Relaxed structures from a DFT study of Si on Ru's site at the prismatic ⟨a⟩ edge dislocation in Ru (P63/mmc)

They can include metastable forms and reference structures, such as a clean host or a free molecule. Learned potentials proposed many of the starting structures, and made any amorphous part.

The defect in the dipole's cell (Ru647Si), relaxed in PBEsol with the first 416 atoms held:
648
Lattice="36.5623 0 0 1.2785 27.9945 0 0 0 8.4954" pbc="T T T"
Ru 16.396 1.511 0.001
Ru 13.59 1.647 0.001
Ru 35.95 1.571 0.001
Ru 2.203 1.706 0.001
Ru 5.069 1.844 0.001
Ru 10.767 1.772 0.001
Ru 7.897 1.909 0.001
Ru 17.89 3.741 0.001
Ru 31.65 3.666 0.001
Ru 34.426 3.784 0.001
Ru 0.657 3.914 0.001
Ru 15.121 3.865 0.001
Ru 12.313 3.998 0.001
Ru 3.474 4.056 0.001
Ru 9.509 4.143 0.001
Ru 6.395 4.243 0.001
Ru 22.066 5.915 0.001
Ru 24.777 5.869 0.001
Ru 27.488 5.876 0.001
Ru 30.207 5.932 0.001
Ru 19.352 6 0.001
Ru 32.933 6.026 0.001
Ru 16.627 6.112 0.001
Ru 35.669 6.143 0.001
Ru 13.882 6.231 0.001
Ru 1.887 6.271 0.001
Ru 4.671 6.44 0
Ru 8.126 6.424 0.002
Ru 11.076 6.373 0.001
Ru 23.445 8.224 0.001
Ru 26.122 8.202 0.002
Ru 28.802 8.229 0.001
Ru 20.774 8.295 0.001
Ru 31.477 8.304 0.001
Ru 18.115 8.397 0.001
Ru 34.137 8.417 0.001
Ru 15.479 8.521 0.001
Ru 36.764 8.554 0.001
Ru 2.775 8.739 0.001
Ru 12.884 8.674 0.001
Ru 5.314 8.927 0
Ru 10.343 8.872 0.001
Ru 7.816 8.973 0
Ru 24.787 10.545 0.002
Ru 27.44 10.544 0.001
Ru 22.142 10.601 0.001
Ru 30.089 10.6 0.002
Ru 19.509 10.702 0.001
Ru 32.725 10.705 0.001
Ru 16.89 10.828 0.001
Ru 35.343 10.842 0.001
Ru 1.378 11.002 0.001
Ru 14.286 10.968 0.001
Ru 11.699 11.111 0
Ru 3.963 11.15 0
Ru 9.12 11.232 0
Ru 6.54 11.268 0
Ru 20.863 13.015 0.002
Ru 18.256 13.143 0.001
Ru 33.964 13.14 0.001
Ru 15.657 13.281 0.001
Ru 36.562 13.297 0.001
Ru 2.6 13.446 0.001
Ru 13.059 13.422 0.001
Ru 10.453 13.534 0
Ru 5.211 13.555 0
Ru 7.834 13.588 0
Ru 17.01 15.596 0.001
Ru 1.245 15.732 0.001
Ru 14.404 15.726 0.001
Ru 3.868 15.844 0.001
Ru 11.784 15.834 0.001
Ru 6.508 15.903 0
Ru 9.151 15.898 0
Ru 15.769 18.034 0.001
Ru 2.503 18.141 0.001
Ru 13.133 18.141 0.001
Ru 5.159 18.216 0.001
Ru 7.822 18.243 0
Ru 10.483 18.217 0.001
Ru 14.523 20.439 0.001
Ru 3.776 20.514 0.001
Ru 11.845 20.524 0.001
Ru 6.469 20.566 0.001
Ru 9.158 20.57 0.001
Ru 15.982 22.708 0.001
Ru 2.343 22.786 0.001
Ru 13.249 22.813 0.001
Ru 5.077 22.868 0.001
Ru 7.804 22.904 0.001
Ru 10.526 22.884 0.001
Ru 3.651 25.136 0.001
Ru 14.694 25.067 0.001
Ru 6.417 25.216 0.001
Ru 9.171 25.229 0.001
Ru 11.925 25.176 0.001
Ru 16.175 27.292 0.001
Ru 2.173 27.36 0.001
Ru 13.38 27.418 0.001
Ru 4.981 27.483 0.001
Ru 10.567 27.534 0.001
Ru 7.786 27.562 0.001
Ru 14.957 0.839 2.125
Ru 0.827 0.902 2.125
Ru 3.659 1.037 2.125
Ru 12.157 0.965 2.125
Ru 6.496 1.134 2.125
Ru 9.307 1.102 2.125
Ru 19.245 2.928 2.125
Ru 16.472 3.05 2.125
Ru 33.07 2.978 2.125
Ru 35.86 3.106 2.125
Ru 2.108 3.243 2.125
Ru 13.678 3.187 2.125
Ru 10.872 3.315 2.124
Ru 4.968 3.399 2.125
Ru 7.934 3.515 2.124
Ru 23.413 5.112 2.125
Ru 28.861 5.13 2.125
Ru 20.689 5.183 2.125
Ru 31.595 5.213 2.125
Ru 17.957 5.288 2.125
Ru 34.339 5.323 2.125
Ru 0.541 5.446 2.125
Ru 15.217 5.404 2.125
Ru 12.43 5.527 2.125
Ru 3.346 5.568 2.125
Ru 6.318 5.638 2.125
Ru 9.603 5.611 2.124
Ru 24.779 7.427 2.125
Ru 27.469 7.432 2.125
Ru 22.092 7.472 2.125
Ru 30.161 7.484 2.125
Ru 19.414 7.556 2.125
Ru 32.845 7.577 2.125
Ru 16.748 7.666 2.125
Ru 35.508 7.695 2.125
Ru 1.57 7.84 2.125
Ru 14.112 7.795 2.125
Ru 4.108 8.04 2.125
Ru 6.596 8.019 2.122
Ru 11.534 7.96 2.124
Ru 9.025 8.075 2.125
Ru 23.453 9.779 2.125
Ru 26.115 9.755 2.125
Ru 28.778 9.782 2.125
Ru 20.803 9.855 2.125
Ru 31.433 9.858 2.125
Ru 18.169 9.961 2.125
Ru 34.069 9.974 2.125
Ru 15.552 10.085 2.125
Ru 36.681 10.11 2.125
Ru 12.957 10.219 2.124
Ru 2.706 10.267 2.124
Ru 5.28 10.43 2.124
Ru 10.38 10.374 2.124
Ru 7.823 10.495 2.124
Ru 24.786 12.099 2.125
Ru 22.152 12.162 2.125
Ru 30.068 12.155 2.125
Ru 19.533 12.269 2.125
Ru 32.691 12.267 2.125
Ru 16.926 12.399 2.125
Ru 35.298 12.409 2.125
Ru 14.328 12.541 2.125
Ru 1.331 12.571 2.125
Ru 3.927 12.704 2.124
Ru 11.735 12.678 2.124
Ru 6.529 12.803 2.124
Ru 9.135 12.777 2.124
Ru 18.28 14.714 2.125
Ru 15.679 14.852 2.125
Ru 36.534 14.86 2.125
Ru 2.579 14.997 2.124
Ru 13.073 14.981 2.124
Ru 5.198 15.096 2.124
Ru 7.83 15.126 2.124
Ru 10.457 15.081 2.124
Ru 17.046 17.167 2.125
Ru 1.212 17.295 2.125
Ru 14.427 17.294 2.125
Ru 3.847 17.399 2.124
Ru 11.796 17.395 2.124
Ru 6.497 17.454 2.124
Ru 9.149 17.451 2.124
Ru 15.822 19.598 2.125
Ru 2.46 19.695 2.125
Ru 13.163 19.7 2.124
Ru 5.136 19.769 2.124
Ru 7.815 19.795 2.124
Ru 10.493 19.772 2.124
Ru 14.585 21.995 2.125
Ru 3.73 22.066 2.125
Ru 6.45 22.121 2.124
Ru 9.16 22.127 2.124
Ru 11.872 22.081 2.124
Ru 2.289 24.333 2.125
Ru 16.049 24.255 2.125
Ru 5.052 24.422 2.124
Ru 10.537 24.442 2.125
Ru 13.284 24.367 2.125
Ru 7.796 24.463 2.124
Ru 14.748 26.611 2.125
Ru 37.363 26.559 2.125
Ru 3.606 26.682 2.125
Ru 11.949 26.733 2.125
Ru 6.4 26.777 2.125
Ru 9.174 26.795 2.124
Ru 16.396 1.511 4.249
Ru 13.59 1.647 4.249
Ru 35.95 1.571 4.249
Ru 2.203 1.706 4.249
Ru 5.069 1.844 4.248
Ru 10.767 1.772 4.249
Ru 7.897 1.909 4.248
Ru 17.89 3.741 4.249
Ru 31.65 3.666 4.249
Ru 34.426 3.784 4.249
Ru 0.657 3.914 4.249
Ru 15.121 3.864 4.249
Ru 12.313 3.998 4.249
Ru 3.474 4.056 4.248
Ru 9.509 4.143 4.249
Ru 6.395 4.243 4.249
Ru 22.066 5.915 4.249
Ru 24.777 5.869 4.249
Ru 27.488 5.876 4.249
Ru 30.207 5.932 4.249
Ru 19.352 6 4.249
Ru 32.933 6.026 4.249
Ru 16.627 6.112 4.249
Ru 35.669 6.143 4.249
Ru 13.882 6.231 4.248
Ru 1.887 6.271 4.248
Ru 4.671 6.439 4.248
Ru 8.126 6.424 4.25
Ru 11.076 6.373 4.249
Ru 23.445 8.224 4.249
Ru 26.122 8.202 4.249
Ru 28.802 8.229 4.249
Ru 20.774 8.295 4.249
Ru 31.477 8.304 4.249
Ru 18.115 8.397 4.249
Ru 34.137 8.417 4.249
Ru 15.479 8.521 4.249
Ru 36.764 8.554 4.249
Ru 2.775 8.739 4.248
Ru 12.884 8.674 4.248
Ru 5.314 8.927 4.248
Ru 10.343 8.872 4.249
Ru 7.816 8.973 4.247
Ru 24.787 10.545 4.249
Ru 27.44 10.544 4.249
Ru 22.142 10.601 4.249
Ru 30.089 10.6 4.249
Ru 19.509 10.702 4.249
Ru 32.725 10.705 4.249
Ru 16.89 10.828 4.249
Ru 35.343 10.842 4.249
Ru 1.378 11.002 4.248
Ru 14.286 10.968 4.249
Ru 11.699 11.111 4.248
Ru 3.963 11.15 4.248
Ru 9.12 11.232 4.248
Ru 6.54 11.268 4.248
Ru 20.863 13.015 4.249
Ru 18.256 13.143 4.249
Ru 33.964 13.14 4.249
Ru 15.657 13.281 4.249
Ru 36.562 13.297 4.249
Ru 2.6 13.446 4.248
Ru 13.059 13.422 4.248
Ru 10.453 13.534 4.248
Ru 5.211 13.555 4.248
Ru 7.834 13.588 4.248
Ru 17.01 15.596 4.249
Ru 1.245 15.732 4.248
Ru 14.404 15.726 4.248
Ru 3.868 15.844 4.248
Ru 11.784 15.834 4.248
Ru 6.508 15.903 4.248
Ru 9.151 15.898 4.248
Ru 15.769 18.034 4.249
Ru 2.503 18.141 4.248
Ru 13.133 18.141 4.248
Ru 5.159 18.216 4.248
Ru 7.822 18.243 4.248
Ru 10.483 18.217 4.248
Ru 14.523 20.439 4.248
Ru 3.776 20.514 4.248
Ru 11.845 20.524 4.248
Ru 6.469 20.566 4.248
Ru 9.158 20.57 4.248
Ru 15.982 22.708 4.249
Ru 2.343 22.786 4.249
Ru 13.249 22.813 4.248
Ru 5.077 22.868 4.248
Ru 7.804 22.904 4.248
Ru 10.526 22.884 4.248
Ru 3.651 25.136 4.249
Ru 14.694 25.067 4.249
Ru 6.417 25.216 4.248
Ru 9.171 25.229 4.248
Ru 11.925 25.176 4.248
Ru 16.175 27.292 4.249
Ru 2.173 27.36 4.249
Ru 13.38 27.418 4.249
Ru 4.981 27.483 4.249
Ru 10.567 27.534 4.248
Ru 7.786 27.562 4.248
Ru 14.957 0.839 6.372
Ru 0.827 0.902 6.372
Ru 3.659 1.037 6.372
Ru 12.157 0.965 6.373
Ru 6.496 1.134 6.372
Ru 9.307 1.102 6.372
Ru 19.245 2.928 6.373
Ru 16.472 3.05 6.373
Ru 33.07 2.978 6.373
Ru 35.86 3.106 6.372
Ru 2.108 3.243 6.372
Ru 13.678 3.187 6.373
Ru 10.872 3.315 6.372
Ru 4.968 3.399 6.372
Ru 7.934 3.515 6.372
Ru 23.413 5.112 6.373
Ru 28.861 5.13 6.373
Ru 20.689 5.183 6.373
Ru 31.595 5.213 6.373
Ru 17.957 5.288 6.373
Ru 34.339 5.323 6.372
Ru 0.541 5.446 6.372
Ru 15.217 5.404 6.373
Ru 12.43 5.527 6.373
Ru 3.346 5.568 6.373
Ru 6.318 5.638 6.373
Ru 9.602 5.611 6.372
Ru 24.779 7.427 6.373
Ru 27.469 7.432 6.373
Ru 22.092 7.472 6.373
Ru 30.161 7.484 6.373
Ru 19.414 7.556 6.373
Ru 32.845 7.577 6.372
Ru 16.748 7.666 6.373
Ru 35.508 7.695 6.373
Ru 1.57 7.84 6.373
Ru 14.112 7.795 6.372
Ru 4.108 8.04 6.372
Ru 6.596 8.019 6.37
Ru 11.534 7.96 6.372
Ru 9.025 8.075 6.372
Ru 23.453 9.779 6.373
Ru 26.115 9.755 6.373
Ru 28.778 9.782 6.373
Ru 20.803 9.855 6.373
Ru 31.433 9.858 6.373
Ru 18.169 9.961 6.373
Ru 34.069 9.974 6.373
Ru 15.552 10.085 6.372
Ru 36.681 10.11 6.372
Ru 12.957 10.219 6.372
Ru 2.706 10.267 6.372
Ru 5.28 10.43 6.371
Ru 10.38 10.374 6.372
Ru 7.823 10.495 6.371
Ru 24.786 12.099 6.373
Ru 22.152 12.162 6.373
Ru 30.068 12.155 6.373
Ru 19.533 12.269 6.373
Ru 32.691 12.267 6.373
Ru 16.926 12.399 6.372
Ru 35.298 12.409 6.372
Ru 14.328 12.541 6.372
Ru 1.331 12.571 6.372
Ru 3.927 12.704 6.372
Ru 11.735 12.678 6.372
Ru 6.529 12.803 6.371
Ru 9.135 12.777 6.371
Ru 18.28 14.714 6.372
Ru 15.679 14.852 6.372
Ru 36.534 14.86 6.372
Ru 2.579 14.997 6.372
Ru 13.073 14.981 6.372
Ru 5.198 15.096 6.371
Ru 7.83 15.126 6.372
Ru 10.457 15.081 6.371
Ru 17.046 17.167 6.372
Ru 1.212 17.295 6.372
Ru 14.427 17.294 6.372
Ru 3.847 17.399 6.372
Ru 11.796 17.395 6.372
Ru 6.497 17.454 6.372
Ru 9.149 17.451 6.372
Ru 15.822 19.598 6.372
Ru 2.46 19.695 6.372
Ru 13.163 19.7 6.372
Ru 5.136 19.769 6.372
Ru 7.815 19.795 6.372
Ru 10.493 19.772 6.372
Ru 14.585 21.995 6.372
Ru 3.73 22.066 6.372
Ru 6.45 22.121 6.372
Ru 9.16 22.127 6.372
Ru 11.872 22.081 6.372
Ru 2.289 24.333 6.372
Ru 16.049 24.255 6.372
Ru 5.052 24.422 6.372
Ru 10.537 24.442 6.372
Ru 13.284 24.367 6.372
Ru 7.796 24.463 6.372
Ru 14.748 26.611 6.372
Ru 37.363 26.559 6.372
Ru 3.606 26.682 6.372
Ru 11.949 26.733 6.372
Ru 6.4 26.777 6.372
Ru 9.174 26.795 6.372
Ru 24.763 1.204 0.001
Ru 27.535 1.218 0.001
Ru 21.981 1.269 0.001
Ru 30.328 1.307 0.001
Ru 19.188 1.387 0.001
Ru 33.133 1.437 0.001
Ru 26.142 3.534 0.001
Ru 20.65 3.633 0.001
Ru 23.401 3.554 0.001
Ru 28.886 3.572 0.002
Ru 23.48 12.919 0.001
Ru 26.106 12.873 0.001
Ru 28.739 12.901 0.002
Ru 31.357 12.999 0.001
Ru 24.81 15.235 0.002
Ru 27.41 15.188 0.002
Ru 22.208 15.323 0.001
Ru 30.009 15.295 0.002
Ru 32.607 15.424 0.001
Ru 19.612 15.457 0.001
Ru 35.201 15.588 0.001
Ru 26.135 17.528 0.002
Ru 23.571 17.638 0.002
Ru 28.664 17.562 0.002
Ru 31.235 17.724 0.002
Ru 20.989 17.777 0.001
Ru 18.389 17.91 0.001
Ru 33.822 17.882 0.001
Ru 36.432 18.025 0.001
Ru 24.944 19.903 0.001
Ru 29.849 19.938 0.001
Ru 22.427 20.054 0.001
Ru 19.832 20.202 0.001
Ru 27.397 20.192 0.002
Ru 32.375 20.151 0.001
Ru 17.192 20.328 0.001
Ru 34.994 20.302 0.001
Ru 1.093 20.423 0.001
Ru 24.257 22.375 0.002
Ru 30.643 22.407 0.002
Ru 21.501 22.473 0.001
Si 27.468 22.535 0
Ru 33.379 22.547 0.001
Ru 18.715 22.591 0.001
Ru 36.161 22.675 0.001
Ru 25.881 24.537 0.002
Ru 29.003 24.575 0.001
Ru 23.062 24.692 0.002
Ru 31.811 24.75 0.001
Ru 20.243 24.812 0.001
Ru 17.465 24.946 0.001
Ru 34.642 24.887 0.001
Ru 37.428 25.021 0.001
Ru 27.434 26.845 0.002
Ru 24.619 26.911 0.001
Ru 30.256 26.947 0.001
Ru 21.772 27.035 0.001
Ru 33.107 27.088 0.001
Ru 18.976 27.16 0.001
Ru 35.918 27.226 0.001
Ru 26.15 0.429 2.123
Ru 23.361 0.475 2.126
Ru 28.948 0.508 2.125
Ru 20.555 0.581 2.125
Ru 31.761 0.632 2.125
Ru 17.761 0.706 2.125
Ru 34.575 0.769 2.125
Ru 22.011 2.824 2.125
Ru 24.769 2.768 2.125
Ru 27.52 2.78 2.126
Ru 30.286 2.857 2.125
Ru 26.135 5.093 2.125
Ru 27.429 12.095 2.126
Ru 26.104 14.411 2.126
Ru 28.728 14.441 2.127
Ru 23.488 14.468 2.124
Ru 31.338 14.549 2.125
Ru 20.881 14.577 2.125
Ru 33.939 14.698 2.125
Ru 27.405 16.727 2.119
Ru 24.829 16.777 2.125
Ru 29.981 16.841 2.126
Ru 22.247 16.891 2.124
Ru 19.656 17.03 2.125
Ru 32.564 16.992 2.125
Ru 35.16 17.153 2.125
Ru 26.148 19.035 2.132
Ru 23.61 19.137 2.125
Ru 28.638 19.065 2.136
Ru 31.18 19.24 2.127
Ru 21.064 19.327 2.123
Ru 33.743 19.439 2.124
Ru 18.463 19.474 2.124
Ru 36.365 19.582 2.125
Ru 25.758 21.549 2.08
Ru 22.839 21.63 2.136
Ru 29.167 21.553 2.074
Ru 32.051 21.709 2.135
Ru 20.049 21.766 2.124
Ru 17.308 21.881 2.125
Ru 34.823 21.856 2.124
Ru 1.004 21.972 2.125
Ru 27.472 23.764 2.124
Ru 24.41 23.859 2.131
Ru 30.458 23.913 2.131
Ru 21.612 24.005 2.127
Ru 18.812 24.131 2.125
Ru 33.27 24.082 2.128
Ru 36.073 24.213 2.125
Ru 26.012 26.101 2.126
Ru 28.865 26.13 2.124
Ru 23.163 26.23 2.129
Ru 31.717 26.282 2.128
Ru 20.34 26.352 2.124
Ru 34.548 26.422 2.125
Ru 17.541 26.485 2.125
Ru 24.766 1.202 4.249
Ru 27.533 1.216 4.249
Ru 21.981 1.27 4.249
Ru 30.328 1.308 4.249
Ru 19.188 1.387 4.249
Ru 33.133 1.436 4.249
Ru 26.142 3.535 4.249
Ru 20.651 3.632 4.249
Ru 23.4 3.555 4.249
Ru 28.887 3.574 4.249
Ru 23.479 12.919 4.249
Ru 26.106 12.871 4.249
Ru 28.738 12.9 4.249
Ru 31.358 12.999 4.249
Ru 24.805 15.228 4.249
Ru 27.41 15.197 4.249
Ru 22.205 15.323 4.249
Ru 30.013 15.288 4.249
Ru 32.609 15.425 4.249
Ru 19.612 15.456 4.249
Ru 35.201 15.587 4.249
Ru 26.128 17.514 4.249
Ru 23.567 17.632 4.249
Ru 28.666 17.552 4.249
Ru 31.236 17.721 4.249
Ru 20.987 17.78 4.249
Ru 18.389 17.91 4.249
Ru 33.822 17.886 4.249
Ru 36.432 18.025 4.249
Ru 24.93 19.929 4.247
Ru 22.412 20.043 4.249
Ru 29.842 19.967 4.249
Ru 32.379 20.147 4.249
Ru 19.83 20.201 4.249
Ru 17.192 20.327 4.249
Ru 34.994 20.302 4.249
Ru 1.093 20.423 4.249
Ru 24.344 22.388 4.249
Ru 27.491 22.376 4.249
Ru 30.55 22.417 4.249
Ru 21.493 22.473 4.249
Ru 33.387 22.549 4.249
Ru 18.718 22.59 4.249
Ru 36.157 22.675 4.249
Ru 25.957 24.518 4.249
Ru 28.942 24.567 4.248
Ru 23.063 24.683 4.249
Ru 31.81 24.74 4.249
Ru 20.249 24.814 4.249
Ru 17.465 24.946 4.249
Ru 34.638 24.889 4.249
Ru 37.429 25.02 4.249
Ru 24.613 26.912 4.249
Ru 27.434 26.862 4.249
Ru 21.774 27.034 4.249
Ru 30.263 26.95 4.249
Ru 33.105 27.087 4.249
Ru 18.976 27.16 4.249
Ru 35.919 27.226 4.249
Ru 27.376 19.987 4.25
Ru 26.15 0.429 6.376
Ru 23.361 0.475 6.373
Ru 28.948 0.508 6.373
Ru 20.555 0.581 6.373
Ru 31.761 0.632 6.373
Ru 17.761 0.706 6.372
Ru 34.575 0.768 6.372
Ru 22.011 2.824 6.373
Ru 24.769 2.768 6.373
Ru 27.52 2.78 6.373
Ru 30.286 2.857 6.373
Ru 26.135 5.093 6.373
Ru 27.429 12.095 6.373
Ru 26.104 14.411 6.372
Ru 28.728 14.441 6.372
Ru 23.488 14.468 6.374
Ru 31.338 14.549 6.373
Ru 20.881 14.577 6.373
Ru 33.939 14.698 6.373
Ru 27.405 16.727 6.379
Ru 24.828 16.777 6.373
Ru 29.981 16.841 6.373
Ru 22.247 16.891 6.373
Ru 19.656 17.03 6.373
Ru 32.564 16.992 6.373
Ru 35.16 17.153 6.373
Ru 26.147 19.035 6.366
Ru 23.61 19.138 6.372
Ru 28.637 19.065 6.362
Ru 31.18 19.239 6.372
Ru 21.064 19.327 6.375
Ru 33.743 19.439 6.373
Ru 18.463 19.474 6.373
Ru 36.365 19.582 6.373
Ru 25.76 21.549 6.418
Ru 22.838 21.631 6.362
Ru 29.167 21.554 6.426
Ru 32.05 21.709 6.363
Ru 20.049 21.766 6.374
Ru 17.308 21.881 6.372
Ru 34.823 21.856 6.373
Ru 1.004 21.972 6.372
Ru 27.471 23.765 6.372
Ru 24.41 23.859 6.366
Ru 30.457 23.913 6.367
Ru 21.613 24.005 6.371
Ru 18.812 24.131 6.372
Ru 33.271 24.082 6.37
Ru 36.073 24.213 6.373
Ru 26.012 26.101 6.372
Ru 28.865 26.13 6.374
Ru 23.163 26.23 6.369
Ru 31.717 26.282 6.369
Ru 20.34 26.352 6.373
Ru 34.548 26.422 6.373
Ru 17.541 26.485 6.372
